Relaxed point defects in NSF (R-3)

Each is one defect in a periodic cell, named by the atoms that it adds and removes. Nearby atoms may have rearranged, and its site needn't be the most stable one. Unless it was free, the lattice is the bulk crystal's, which may come from another functional.

Co in place of one S atom (CoF24N24S23, charge +3, atomic moments summing to 2 μB), loosely relaxed in r2SCAN+rVV10:
72
Lattice="-5.0342 -8.7195 0 5.0342 -8.7195 0 0 -5.813 12.2099" pbc="T T T"
N -0.524 -10.226 0.039
N -0.924 -12.853 0.083
S 1.701 -6.061 0.062
S -0.924 -7.089 0.236
S -0.515 -4.3 0.205
F 3.473 -8.528 0.85
F -3.519 -7.615 1.168
F -4.218 -10.56 1.404
F 2 -6.126 1.675
F -0.594 -4.183 1.84
F -0.853 -7.177 1.87
S 3.498 -8.364 2.467
N -0.42 -15.958 2.677
S 1.146 -16.244 2.759
S -0.838 -12.85 2.866
N 4.01 -9.813 2.926
N 0.702 -12.999 3.003
N -1.433 -11.417 3.007
N 1.003 -10.359 2.969
S -4.531 -10.253 2.973
S 1.744 -11.74 3.218
S -0.533 -10.056 3.228
N -3.555 -9.015 3.258
F 1.246 -4.689 3.771
F -1.666 -5.65 4.269
F 1.012 -7.482 4.513
F 1.848 -11.83 4.837
F -0.658 -10 4.845
F -1.136 -13.075 5.234
S -3.789 -12.984 5.312
N -1.5 -17.226 5.524
N -0.7 -16.449 5.515
N -0.288 -4.142 5.677
S -1.332 -5.362 5.821
N -3.21 -14.364 5.985
S 0.943 -7.031 6.068
N -0.584 -6.697 6.265
Co -1.367 -14.222 6.548
N 0.609 -18.973 6.784
S -3.335 -9.192 6.786
F 0.319 -13.951 7.111
S -0.762 -19.471 7.227
F 0.884 -10.177 7.262
F -1.915 -11.821 7.542
F 1.253 -16.749 7.757
F -1.642 -15.398 7.791
F -1.314 -18.372 8.23
N 1.453 -11.91 8.884
S 0.864 -10.37 8.869
N 3.603 -14.248 9.212
S 0.624 -13.189 9.215
S -1.683 -11.569 9.184
N -0.687 -10.333 9.208
N 0.49 -7.368 9.247
N -3.911 -13.537 9.423
S -1.076 -7.086 9.361
S 4.636 -13.076 9.51
N -0.903 -12.964 9.452
S -3.438 -15.038 9.76
F 0.54 -19.107 10.28
F 1.031 -16.051 10.31
F -1.881 -17.253 10.497
F 3.723 -16.034 10.957
F -0.582 -21.566 11.111
F -3.657 -15.104 11.366
S 0.602 -18.991 11.945
S 1.044 -16.207 11.947
N 1.544 -17.719 12.117
S -1.593 -17.21 12.108
N 0.644 -13.055 12.093
N -1.438 -11.413 12.197
N 1.028 -10.427 12.159

Co in place of one S atom (CoF24N24S23, charge -3, atomic moments summing to 2 μB), loosely relaxed in r2SCAN+rVV10:
72
Lattice="-5.0342 -8.7195 0 5.0342 -8.7195 0 0 -5.813 12.2099" pbc="T T T"
N 1.479 -11.933 0.024
S -1.673 -11.475 -0.001
N -1.466 -5.61 0.035
F 0.469 -2.577 0.045
N -0.601 -10.293 0.126
N 0.464 -7.412 0.112
N -0.977 -12.911 0.171
S 1.553 -6.267 0.191
S -1.117 -7.074 0.343
F 3.23 -8.369 1.133
F -3.76 -7.438 1.255
F -0.579 -4 1.607
F 1.688 -6.057 1.855
F -1.081 -7.192 2.051
S -4.519 -10.277 2.814
S 1.066 -16.233 2.943
S 3.419 -8.422 2.866
N -0.507 -15.966 2.967
N 0.602 -13.057 3.039
N 0.998 -10.443 3.039
N -1.47 -11.403 3.132
N 3.956 -9.837 3.174
S -0.971 -12.914 3.27
S 1.658 -11.878 3.257
S -0.539 -10.121 3.3
N -3.559 -8.982 3.302
F 1.178 -4.458 4.181
F -1.711 -5.55 4.254
F 0.884 -7.44 4.372
F -1.059 -13.11 4.906
F 1.82 -11.908 4.897
F -0.536 -9.951 4.945
S -3.957 -13.133 5.829
S -3.366 -8.94 5.89
S -1.515 -5.526 5.895
N 0.58 -18.798 6.025
S 0.771 -7.197 6
N -0.499 -4.298 6.039
N -0.792 -6.93 6.135
S -1.021 -18.385 6.219
N -1.296 -16.902 6.199
N 1.32 -16.215 6.207
N 1.634 -5.868 6.182
Co -0.223 -15.635 6.955
F 0.368 -13.831 7.094
F 1.049 -10.318 7.156
F -1.805 -11.392 7.405
F -1.078 -18.924 7.877
F -2.626 -9.478 8.443
F -0.995 -15.51 8.594
S 1.062 -10.449 8.814
N 1.411 -12.01 8.908
N 3.44 -14.222 8.97
S -1.752 -10.997 8.985
N -4.201 -13.188 9.13
S 0.315 -13.155 9.131
N -0.434 -10.096 9.162
N 0.512 -7.1 9.157
S -1.077 -7 9.222
S 4.307 -12.92 9.281
N -1.101 -12.65 9.3
S -3.51 -14.607 9.405
F 0.504 -19.156 10.418
F 0.975 -16.126 10.395
F -1.964 -17.282 10.604
F 3.668 -15.841 10.828
F 4.17 -12.845 10.93
F -3.422 -14.598 11.043
S 0.961 -16.249 12.031
N 1.04 -10.646 11.976
S 0.55 -19.034 12.062
S -0.428 -10.01 12.192

Co in place of one S atom (CoF24N24S23, charge -2, atomic moments summing to 4.4 μB), loosely relaxed in r2SCAN+rVV10:
72
Lattice="-5.0342 -8.7195 0 5.0342 -8.7195 0 0 -5.813 12.2099" pbc="T T T"
N -0.486 -10.15 0
N 1.007 -4.64 0.033
S -1.044 -7.043 0.19
S 1.607 -6.107 0.235
S -0.529 -4.274 0.234
F 1.143 -16.025 1.235
F 0.601 -1.74 1.174
F 3.194 -8.444 1.257
F -1.136 -7.191 1.83
F 1.721 -6.15 1.879
F -0.613 -4.17 1.879
S 1.034 -16.228 2.905
N 0.51 -13.133 2.947
S -4.476 -10.285 2.852
S 3.428 -8.489 2.927
N -1.501 -11.358 2.97
N 1.017 -10.528 3.009
N -3.525 -9.025 3.014
N -0.536 -16.048 3.085
N 4.057 -9.946 3.058
S -1.091 -12.924 3.159
S 1.591 -12.012 3.218
S -0.517 -10.143 3.237
F -1.765 -5.642 4.212
F 0.685 -7.537 4.305
F 1.191 -4.542 4.29
F 1.717 -12.041 4.868
F -0.55 -10.044 4.891
F -1.044 -14.008 5.542
N 1.08 -16.248 5.891
S -1.631 -5.645 5.868
S 1.012 -4.632 5.937
N 0.455 -18.822 6.035
N -1.609 -17.155 5.97
S 0.566 -7.411 5.957
N -0.985 -7.084 6.109
N -0.572 -4.462 6.068
S 3.892 -9.863 6.224
S -3.447 -8.936 6.159
N 1.471 -6.129 6.224
Co -0.633 -15.599 6.366
F -1.647 -11.226 7.247
F 1.155 -10.309 7.325
F 0.756 -13.148 7.366
F 1.827 -17.736 7.934
F -1.199 -18.768 8.005
F -0.65 -15.219 8.168
S -1.573 -11.203 8.878
S 0.517 -13.113 8.973
S 1.097 -10.355 8.963
N 3.504 -14.249 9.116
N -4.089 -13.302 9.104
N -1.009 -12.679 9.136
N -0.477 -10.079 9.162
N 0.527 -7.201 9.151
S -3.439 -14.747 9.324
S 4.438 -12.965 9.303
N 1.493 -11.854 9.297
S -1.049 -7.033 9.344
F 0.637 -19.096 10.326
F 1.159 -16.059 10.333
F -1.78 -17.042 10.353
F 3.887 -15.864 11.003
F -3.268 -14.734 10.979
F 4.367 -12.798 10.957
S 0.55 -18.948 11.956
S -1.584 -17.097 11.978
S 1.079 -16.181 11.964
N -0.982 -18.565 12.16
N 1.518 -17.697 12.195
N 0.526 -13.063 12.188
N -1.49 -11.34 12.197

Co in place of one S atom (CoF24N24S23, atomic moments summing to 2.8 μB), loosely relaxed in r2SCAN+rVV10:
72
Lattice="-5.0342 -8.7195 0 5.0342 -8.7195 0 0 -5.813 12.2099" pbc="T T T"
N -0.99 -12.796 0.018
N 1.005 -4.657 0.03
N -0.527 -10.182 0.071
N -1.498 -5.534 0.052
S -1.051 -7.056 0.228
S 1.609 -6.125 0.202
S -0.523 -4.291 0.286
F 3.322 -8.475 1.106
F -3.853 -7.356 1.225
F 0.673 -1.761 1.21
F 1.799 -6.178 1.846
F -1.127 -7.225 1.869
F -0.549 -4.195 1.938
S -4.49 -10.302 2.845
S 3.428 -8.488 2.753
S 1.037 -16.245 2.858
N 0.61 -13.146 2.941
N -0.544 -16.05 3.01
N 4.038 -9.946 2.992
N -1.457 -11.501 3.1
N 1.012 -10.531 3.057
N -3.539 -9.036 3.069
S -0.957 -13.007 3.208
S 1.669 -11.979 3.2
S -0.529 -10.213 3.298
F 0.607 -7.629 4.127
F 1.384 -4.565 4.245
F -1.477 -5.498 4.306
F 1.854 -12.07 4.837
F -0.969 -13.255 4.869
F -0.591 -10.066 4.941
S 0.666 -7.559 5.762
S -3.637 -13.523 5.866
N 3.269 -8.748 5.895
N 1.779 -6.377 5.926
S -1.315 -5.567 5.934
N 0.49 -18.813 6.032
N 0.522 -16.19 5.99
N -0.79 -7.065 6.124
N -0.133 -4.535 6.199
S 1.353 -17.464 6.257
Co -1.192 -15.832 6.285
S 3.929 -10.081 6.298
F 0.592 -13.008 7.263
F -1.843 -11.069 7.409
F 1.156 -10.173 7.39
F -1.224 -14.872 7.769
F 1.534 -17.494 7.904
F -1.117 -18.804 7.959
S 0.479 -13.044 8.892
S -1.601 -11.149 9.041
S 1.087 -10.312 9.04
N 3.583 -14.249 9.094
N -1.029 -12.624 9.181
N 1.488 -11.837 9.244
N 0.598 -7.209 9.202
N -4.004 -13.317 9.326
N -0.477 -10.037 9.253
S -0.988 -7.043 9.319
S 4.51 -12.978 9.382
S -3.405 -14.772 9.605
F 0.533 -19.067 10.3
F -1.805 -17.083 10.423
F 1.06 -16.005 10.357
F 3.841 -15.921 10.948
F 4.291 -12.801 11.007
F -3.476 -14.844 11.252
S 0.54 -18.962 11.942
S 1.037 -16.184 11.989
S -1.61 -17.146 12.06
N 1.503 -17.703 12.152
N 0.514 -13.079 12.197

Co in place of one S atom (CoF24N24S23, charge +2, atomic moments summing to 1 μB), loosely relaxed in r2SCAN+rVV10:
72
Lattice="-5.0342 -8.7195 0 5.0342 -8.7195 0 0 -5.813 12.2099" pbc="T T T"
N -0.54 -10.315 0.026
N 0.619 -7.321 0.017
N -0.924 -12.95 0.091
S 1.68 -6.139 0.123
S -0.524 -4.355 0.129
S -0.955 -7.139 0.261
F 3.395 -8.581 0.885
F -3.61 -7.612 1.053
F -4.209 -10.584 1.456
F 1.947 -6.077 1.748
F -0.612 -4.19 1.758
F -0.995 -7.148 1.908
S 3.478 -8.368 2.502
N -0.456 -15.936 2.626
S 1.117 -16.189 2.655
N -1.432 -11.348 3.013
N 1.034 -10.362 2.992
S -4.497 -10.195 3.013
N 4.034 -9.794 2.976
N 0.662 -12.988 3.127
S -0.89 -12.811 3.132
S -0.506 -10.02 3.192
N -3.536 -8.928 3.201
S 1.726 -11.765 3.27
F 1.029 -4.591 3.808
F -1.727 -5.686 4.327
F 1.089 -7.525 4.501
F -0.643 -9.863 4.81
F 1.88 -11.771 4.899
F -1.14 -12.84 5.146
S -3.92 -12.976 5.38
N -0.654 -16.843 5.484
N -0.681 -15.724 5.562
N -0.41 -4.193 5.823
N -3.25 -14.333 5.94
S -1.382 -5.473 5.9
S 0.988 -7.028 6.052
N -0.566 -6.796 6.242
Co -1.357 -14.169 6.469
N 0.565 -19.035 6.922
S -3.258 -9.4 6.908
F 0.395 -13.654 7.217
S 4.142 -10.636 7.222
F 0.89 -10.183 7.21
F -1.967 -11.986 7.538
F 1.372 -16.746 7.591
F -1.687 -15.232 7.862
F -1.458 -18.091 7.993
S 0.868 -10.425 8.828
N 1.491 -11.916 8.871
S 0.664 -13.255 9.035
N -0.706 -10.393 9.107
N 3.653 -14.305 9.156
S -1.642 -11.67 9.188
N 0.517 -7.436 9.241
S -1.044 -7.144 9.323
N -3.87 -13.617 9.466
S 4.684 -13.137 9.484
N -0.823 -13.015 9.476
S -3.405 -15.123 9.788
F 0.534 -19.176 10.259
F 0.998 -16.155 10.27
F -1.891 -17.366 10.498
F 3.711 -16.07 10.922
F -0.607 -21.628 11.082
F -3.685 -15.216 11.391
S 0.594 -19.069 11.941
S 1.02 -16.291 11.914
N 1.537 -17.794 12.101
S -1.596 -17.316 12.113
N -1.45 -11.467 12.148
N 1.016 -10.512 12.099

Fe in place of one S atom (F24FeN24S23, charge -2, atomic moments summing to 3.9 μB), loosely relaxed in r2SCAN+rVV10:
72
Lattice="-5.0342 -8.7195 0 5.0342 -8.7195 0 0 -5.813 12.2099" pbc="T T T"
N 1.52 -11.825 0.003
N -1.492 -5.46 0.003
N 1.017 -4.596 0.068
S -1.051 -6.982 0.212
S 1.605 -6.064 0.281
S -0.52 -4.223 0.265
F -4.388 -10.354 1.141
F 1.118 -15.971 1.169
F 3.163 -8.521 1.209
F -1.159 -7.105 1.848
F 1.687 -6.149 1.913
F -0.593 -4.111 1.904
N -1.472 -11.144 2.653
S 0.97 -16.124 2.828
N 0.431 -13.04 2.815
S -4.396 -10.203 2.807
S 3.415 -8.521 2.865
N -0.604 -16.022 2.991
N 4.121 -9.933 3.049
N -3.517 -8.895 3.001
N 1.056 -10.473 3.122
S -0.481 -10.017 3.067
S -1.189 -12.72 3.216
S 1.541 -12.011 3.164
F -1.69 -5.617 4.225
F 0.683 -7.456 4.258
F 1.145 -4.478 4.313
F -0.718 -9.812 4.762
F 1.774 -12.11 4.869
F -0.824 -14.206 5.491
S -3.99 -13.344 5.947
S 0.566 -7.399 5.898
S -1.598 -5.604 5.867
N 0.505 -18.966 5.985
N -1.521 -17.258 6.037
N 1.049 -16.368 6.013
N -0.97 -7.061 6.109
N -0.54 -4.443 6.128
S 3.951 -9.98 6.234
S -3.463 -9.062 6.242
N 1.506 -6.13 6.186
Fe -0.615 -15.702 6.439
F -1.654 -11.308 7.275
F 1.176 -10.346 7.334
F 0.748 -13.249 7.451
F -1.121 -18.948 7.929
F 1.738 -17.9 7.945
F -0.741 -15.357 8.226
S -1.576 -11.254 8.911
S 1.088 -10.363 8.973
N 3.497 -14.254 9.141
S 0.535 -13.125 9.06
N 0.518 -7.212 9.14
N -4.094 -13.317 9.17
N -0.996 -12.714 9.205
N -0.489 -10.111 9.151
N 1.498 -11.857 9.327
S -1.06 -7.043 9.324
S -3.454 -14.768 9.388
S 4.436 -12.978 9.382
F 1.169 -16.187 10.187
F 0.672 -19.182 10.434
F -1.88 -17.078 10.378
F 3.872 -15.933 10.969
F -3.342 -14.777 11.038
F 4.347 -12.872 11.03
S 1.082 -16.151 11.855
S -1.585 -17.061 12.024
S 0.555 -18.907 12.083
N -0.472 -15.915 12.085
N -0.982 -18.524 12.195
N 0.513 -13.011 12.203

Fe in place of one S atom (F24FeN24S23, atomic moments summing to 3.8 μB), loosely relaxed in r2SCAN+rVV10:
72
Lattice="-5.0342 -8.7195 0 5.0342 -8.7195 0 0 -5.813 12.2099" pbc="T T T"
N -1.499 -5.598 0.027
N 0.993 -4.689 0.02
N -0.99 -12.817 0.094
N -0.522 -10.207 0.147
S -1.037 -7.114 0.208
S 1.612 -6.151 0.189
S -0.543 -4.339 0.254
F 3.319 -8.472 1.082
F -3.848 -7.398 1.178
F 0.597 -1.8 1.16
F 1.803 -6.198 1.838
F -1.108 -7.29 1.851
F -0.597 -4.227 1.906
S 3.422 -8.486 2.731
S 1.054 -16.3 2.813
S -4.533 -10.341 2.803
N -0.523 -16.072 2.981
N 0.631 -13.226 3.013
N 4.003 -9.955 2.97
N -3.551 -9.101 3.008
N 0.985 -10.607 3.079
S -0.924 -13.1 3.205
S 1.683 -12.028 3.282
N -1.446 -11.632 3.372
S -0.522 -10.296 3.462
F 1.279 -4.551 4.144
F 0.676 -7.659 4.277
F -1.593 -5.567 4.281
F 1.79 -12.109 4.904
F -0.998 -13.749 5.056
F -0.475 -10.155 5.077
N -1.671 -17.176 5.828
N 0.751 -16.06 5.819
S -3.77 -13.348 5.787
S 0.711 -7.42 5.91
S -1.395 -5.538 5.919
N 0.481 -18.694 6.028
N 1.725 -6.162 5.992
Fe -0.981 -15.497 6.095
N -0.281 -4.409 6.088
S 1.418 -17.381 6.204
S 3.924 -9.82 6.242
N -0.792 -6.99 6.183
F 0.58 -13.05 7.241
F -1.851 -11.085 7.393
F 1.132 -10.192 7.36
F -1.191 -18.547 7.918
F 1.574 -17.337 7.868
F -1 -15.141 7.862
S 0.48 -13.074 8.879
S -1.605 -11.178 9.02
S 1.08 -10.33 9.005
N 3.558 -14.242 9.088
N -1.034 -12.661 9.146
N -4.024 -13.316 9.238
N 1.482 -11.856 9.21
N -0.485 -10.066 9.243
N 0.576 -7.209 9.174
S 4.493 -12.969 9.335
S -1.008 -7.033 9.318
S -3.412 -14.769 9.514
F 0.488 -19.032 10.321
F 1.063 -16.006 10.432
F -1.833 -17.108 10.515
F 3.852 -15.907 10.952
F 4.32 -12.78 10.969
F -3.425 -14.811 11.166
S 0.53 -18.983 11.958
S -1.611 -17.163 12.136
S 1.043 -16.209 12.053
N 1.502 -17.734 12.199
N 0.533 -13.116 12.181

Fe in place of one S atom (F24FeN24S23, charge +2, atomic moments summing to 2 μB), loosely relaxed in r2SCAN+rVV10:
72
Lattice="-5.0342 -8.7195 0 5.0342 -8.7195 0 0 -5.813 12.2099" pbc="T T T"
N 1.023 -4.641 0.047
N -0.99 -12.84 0.095
N -1.451 -5.604 0.11
S 1.678 -6.09 0.211
S -0.945 -7.111 0.277
S -0.517 -4.321 0.316
F 3.212 -8.827 0.969
F -3.536 -7.722 0.967
F 0.654 -1.772 1.332
F -0.961 -7.273 1.92
F 1.878 -6.146 1.851
F -0.546 -4.196 1.964
N -0.467 -16.047 2.409
S 1.098 -16.269 2.537
S 3.451 -8.452 2.533
S -4.509 -10.258 2.938
N 1.007 -10.475 2.954
N 0.556 -13.081 3.132
S -0.991 -12.859 3.11
N -1.486 -11.374 3.084
N 4.029 -9.842 3.102
N -3.544 -8.989 3.141
S 1.667 -11.892 3.239
S -0.504 -10.081 3.248
F 1.144 -4.644 4.127
F -1.704 -5.814 4.306
F 1.165 -7.529 4.555
F 1.841 -11.895 4.86
F -0.553 -9.975 4.874
N -0.759 -15.803 5.118
F -1.355 -13.011 5.339
N 0.258 -15.377 5.389
S -4 -13.122 5.726
S -1.457 -5.696 5.913
N -0.522 -4.4 5.989
N 0.302 -18.379 6.119
S 0.935 -7.213 6.139
N -0.638 -7.03 6.218
N -3.329 -14.506 6.273
S -3.291 -9.226 6.312
S 3.907 -9.951 6.521
Fe -1.291 -14.38 6.582
F 0.402 -13.537 7.361
F 1.017 -10.291 7.351
F -2.008 -11.53 7.588
F -1.287 -15.737 7.728
F 1.949 -17.705 7.864
F -1.214 -18.586 8.094
S 0.952 -10.431 9.001
N 1.453 -11.956 9.15
N 3.543 -14.291 9.153
S 0.515 -13.219 9.162
S -1.683 -11.447 9.226
N 0.52 -7.313 9.166
N -0.605 -10.276 9.28
S -1.055 -7.098 9.34
N -4.017 -13.434 9.369
N -1.014 -12.896 9.405
S 4.507 -13.055 9.471
S -3.439 -14.916 9.568
F 1.054 -16.248 10.192
F 0.478 -19.189 10.339
F -1.892 -17.279 10.43
F 3.82 -16.019 10.957
F 4.32 -12.917 11.095
F -3.439 -15.057 11.194
S 1.038 -16.272 11.841
S 0.528 -19.032 11.986
S -1.621 -17.201 12.045
N 1.504 -17.778 12.131
N -0.519 -16.048 12.133
N 0.622 -13.078 12.199

Fe in place of one S atom (F24FeN24S23, charge +4, atomic moments summing to 2.2 μB), loosely relaxed in r2SCAN+rVV10:
72
Lattice="-5.0342 -8.7195 0 5.0342 -8.7195 0 0 -5.813 12.2099" pbc="T T T"
N 0.905 -4.629 0.05
N 1.526 -11.904 0.068
S -0.633 -4.253 0.147
N -0.543 -10.231 0.166
S -0.959 -7.074 0.191
S 1.605 -6.012 0.287
F 0.584 -1.638 1.161
F 3.336 -8.086 1.468
F 0.802 -15.863 1.635
F -0.797 -4.04 1.743
F -1.138 -7.301 1.777
F 1.677 -6.062 1.901
S -4.574 -10.317 2.783
N 0.654 -13.173 3.014
S -0.892 -13.023 3.028
N 3.952 -9.968 2.977
S 3.32 -8.522 3.027
N 0.956 -10.546 3.059
N -3.623 -9.071 3.13
S 0.975 -16.28 3.186
N -1.477 -11.604 3.242
S 1.688 -11.934 3.331
S -0.566 -10.23 3.369
N -0.645 -16.133 3.624
F 0.399 -7.702 3.969
F 1.347 -4.507 4.01
F -1.513 -5.423 4.253
F 1.696 -12.037 4.938
F -0.646 -10.125 4.975
F -0.864 -13.961 5.227
S -3.582 -13.508 5.612
S 0.653 -7.532 5.59
N 1.77 -6.38 5.585
Fe -0.929 -15.746 5.686
N 3.387 -8.696 5.79
N 0.828 -16.203 5.88
S -1.264 -5.502 5.872
N -0.777 -7.013 6.058
N -0.04 -4.492 6.076
N 0.435 -18.713 6.28
S 1.454 -17.439 6.564
S 3.877 -9.951 6.579
F 1 -13.395 7.287
F -1.127 -15.399 7.376
F 0.953 -10.206 7.358
F -2.1 -11.134 7.466
F -1.249 -18.326 8.152
F 1.331 -17.275 8.16
S 0.688 -13.186 8.842
N -0.862 -12.832 8.764
N 3.669 -14.179 9.002
S -1.626 -11.487 8.976
S 0.929 -10.386 8.977
N 0.685 -7.147 9.107
N 1.51 -11.84 9.18
N -3.968 -13.279 9.305
S 4.564 -12.88 9.293
N -0.629 -10.271 9.333
S -0.891 -6.939 9.316
S -3.316 -14.702 9.511
F 0.712 -19.026 10.297
F -1.81 -17.047 10.434
F 1.117 -15.981 10.502
F 4.281 -12.656 10.88
F -1.052 -7.038 10.93
F -3.276 -14.798 11.139
S 0.598 -18.983 11.925
S -1.619 -17.188 12.041
N -0.931 -18.622 12.13
S 1.028 -16.214 12.102
N 0.611 -13.053 12.147
N -1.486 -11.43 12.172

Fe in place of one S atom (F24FeN24S23, charge -3, atomic moments summing to 4.7 μB), loosely relaxed in r2SCAN+rVV10:
72
Lattice="-5.0342 -8.7195 0 5.0342 -8.7195 0 0 -5.813 12.2099" pbc="T T T"
N 1.524 -11.821 0.029
N 1.017 -4.591 0.055
S -1.048 -6.98 0.185
S -0.52 -4.219 0.243
S 1.607 -6.057 0.284
F 1.07 -15.952 1.202
F 0.634 -1.656 1.152
F 3.11 -8.528 1.303
F -1.177 -7.103 1.821
F 1.666 -6.127 1.916
F -0.606 -4.117 1.883
N -1.401 -11.127 2.528
N 0.426 -13.07 2.814
S -4.384 -10.207 2.835
S 0.953 -16.129 2.876
S -0.406 -10.018 2.999
N -3.51 -8.897 2.994
S 3.41 -8.555 2.973
N -0.615 -16.048 3.06
N 4.136 -9.964 3.09
S -1.193 -12.676 3.213
S 1.549 -12.069 3.194
N 1.105 -10.517 3.153
F 0.729 -7.476 4.311
F -1.727 -5.731 4.251
F 1.123 -4.5 4.325
F -0.766 -9.805 4.64
F 1.74 -12.184 4.891
F -0.922 -14.214 5.437
S -1.631 -5.697 5.903
N -1.621 -17.232 5.989
N 1.169 -16.301 6.001
S 0.615 -7.412 5.961
S 0.992 -4.626 5.966
N 0.473 -18.869 6.063
N -0.596 -4.496 6.122
S 3.898 -9.932 6.216
S -3.406 -9.012 6.189
N -0.932 -7.116 6.157
N 1.505 -6.109 6.234
Fe -0.586 -15.689 6.469
F -1.601 -11.302 7.225
F 1.158 -10.399 7.283
F 0.728 -13.248 7.414
F -1.215 -18.881 8.008
F 1.925 -17.877 7.979
F -0.705 -15.3 8.273
S -1.571 -11.212 8.853
S 1.114 -10.383 8.917
S 0.502 -13.13 9.022
N 3.488 -14.284 9.123
N -4.118 -13.302 9.143
N -0.459 -10.098 9.117
N -1.018 -12.687 9.171
N 0.541 -7.207 9.158
S 4.406 -12.985 9.333
N 1.495 -11.879 9.294
S -1.042 -7.061 9.323
S -3.454 -14.741 9.377
F 1.191 -16.236 10.182
F -1.904 -17.046 10.41
F 0.703 -19.185 10.463
F 3.886 -15.927 10.979
F -3.336 -14.716 11.034
F 4.303 -12.847 10.985
S 1.097 -16.152 11.839
S 0.555 -18.9 12.1
S -1.575 -17.039 12.053
N -0.449 -15.896 12.068
N -0.981 -18.513 12.181
N 0.519 -13.004 12.2
N -1.487 -11.273 12.184

Fe in place of one S atom (F24FeN24S23, charge -1, atomic moments summing to 3.2 μB), loosely relaxed in r2SCAN+rVV10:
72
Lattice="-5.0342 -8.7195 0 5.0342 -8.7195 0 0 -5.813 12.2099" pbc="T T T"
N -0.506 -10.161 0.001
N 0.996 -4.638 0.024
S -1.053 -7.044 0.204
S 1.604 -6.102 0.224
S -0.54 -4.274 0.235
F 3.221 -8.456 1.173
F -3.871 -7.344 1.169
F 0.609 -1.709 1.155
F -1.137 -7.18 1.845
F 1.738 -6.145 1.867
F -0.61 -4.156 1.879
S 1.033 -16.216 2.823
S -4.482 -10.276 2.813
S 3.428 -8.467 2.825
N -0.538 -16.022 2.994
N 0.513 -13.099 2.952
N -1.517 -11.333 2.991
N 1.005 -10.493 3.015
N 4.05 -9.922 3.02
N -3.535 -9.01 3.008
S -1.091 -12.895 3.14
S 1.59 -11.973 3.219
S -0.532 -10.116 3.236
F -1.717 -5.561 4.221
F 0.682 -7.499 4.286
F 1.235 -4.491 4.311
F 1.716 -11.995 4.88
F -0.571 -9.989 4.9
F -0.954 -14.067 5.468
N 1.011 -16.278 5.934
S -3.966 -13.336 5.947
S 0.566 -7.389 5.93
S -1.591 -5.566 5.87
N 0.489 -18.87 6.001
N -1.535 -17.176 5.969
N -0.975 -7.024 6.1
N -0.512 -4.413 6.097
S 1.554 -17.672 6.227
N 1.508 -6.129 6.203
S 3.939 -9.885 6.255
Fe -0.646 -15.615 6.386
F -1.686 -11.241 7.269
F 1.168 -10.291 7.339
F 0.737 -13.208 7.379
F -1.13 -18.782 7.94
F 1.737 -17.749 7.911
F -0.712 -15.335 8.178
S -1.589 -11.241 8.91
S 0.528 -13.109 8.997
S 1.076 -10.352 8.981
N 3.505 -14.248 9.136
N -4.08 -13.324 9.15
N -1.006 -12.708 9.149
N -0.5 -10.104 9.167
N 0.512 -7.223 9.152
S 4.45 -12.974 9.349
N 1.495 -11.852 9.291
S -3.452 -14.778 9.371
S -1.062 -7.04 9.35
F 0.626 -19.11 10.347
F 1.139 -16.073 10.337
F -1.787 -17.083 10.362
F 3.87 -15.891 10.998
F -3.304 -14.79 11.02
F 4.369 -12.826 10.995
S 0.546 -18.954 11.985
S -1.596 -17.118 11.993
S 1.061 -16.186 11.975
N -0.988 -18.582 12.184
N 1.511 -17.699 12.206
N 0.517 -13.058 12.193
N -1.502 -11.34 12.206

Fe in place of one S atom (F24FeN24S23, charge +1, atomic moments summing to 4.7 μB), loosely relaxed in r2SCAN+rVV10:
72
Lattice="-5.0342 -8.7195 0 5.0342 -8.7195 0 0 -5.813 12.2099" pbc="T T T"
N -1.491 -5.587 0.016
N 0.994 -4.658 0.01
N -0.982 -12.818 0.126
N -0.525 -10.205 0.097
S -1.016 -7.099 0.21
S 1.627 -6.115 0.182
S -0.546 -4.318 0.23
F 3.285 -8.472 1.011
F -3.757 -7.428 1.121
F 0.558 -1.749 1.084
F 1.825 -6.151 1.834
F -1.07 -7.254 1.859
F -0.607 -4.193 1.887
S 3.426 -8.446 2.647
S 1.076 -16.306 2.743
S -4.559 -10.337 2.72
N -0.497 -16.047 2.849
N 3.987 -9.924 2.918
N 0.632 -13.167 3.04
N 0.98 -10.541 3.003
N -3.559 -9.115 2.968
S -0.916 -13.007 3.084
S 1.699 -11.941 3.245
N -1.461 -11.559 3.247
S -0.532 -10.205 3.338
F 0.831 -7.608 4.299
F -1.572 -5.586 4.301
F 1.314 -4.566 4.255
F 1.813 -12.005 4.861
F -0.553 -10.066 4.949
F -1.032 -13.668 5.269
N -1.101 -17.106 5.72
N 0.195 -16.526 5.688
S -3.783 -13.331 5.882
S 0.776 -7.442 5.928
S -1.377 -5.624 5.929
N 1.752 -6.158 6.13
N -0.3 -4.469 6.148
N 0.484 -18.921 6.233
S 1.33 -17.555 6.244
N -0.743 -7.069 6.154
S 3.949 -9.889 6.335
Fe -1.132 -15.13 6.397
F 0.665 -13.26 7.316
F 1.088 -10.217 7.319
F -1.827 -11.083 7.351
F 1.505 -17.233 7.869
F -1.281 -18.421 7.986
F -0.886 -15.303 8.141
S 0.514 -13.079 8.978
S -1.614 -11.199 8.989
S 1.054 -10.311 8.98
N 3.532 -14.24 9.09
N -1.023 -12.675 9.104
N -4.045 -13.329 9.244
N 1.486 -11.83 9.202
N -0.507 -10.08 9.237
N 0.534 -7.221 9.181
S -1.049 -7.033 9.342
S 4.473 -12.971 9.355
S -3.442 -14.788 9.505
F 0.478 -19.06 10.342
F 1.07 -16.047 10.391
F -1.85 -17.179 10.509
F 3.833 -15.885 10.972
F 4.308 -12.803 10.983
F -3.399 -14.838 11.145
S 0.536 -18.984 11.976
S 1.041 -16.212 12.011
S -1.613 -17.169 12.122
N 1.508 -17.734 12.196
N 0.555 -13.089 12.179
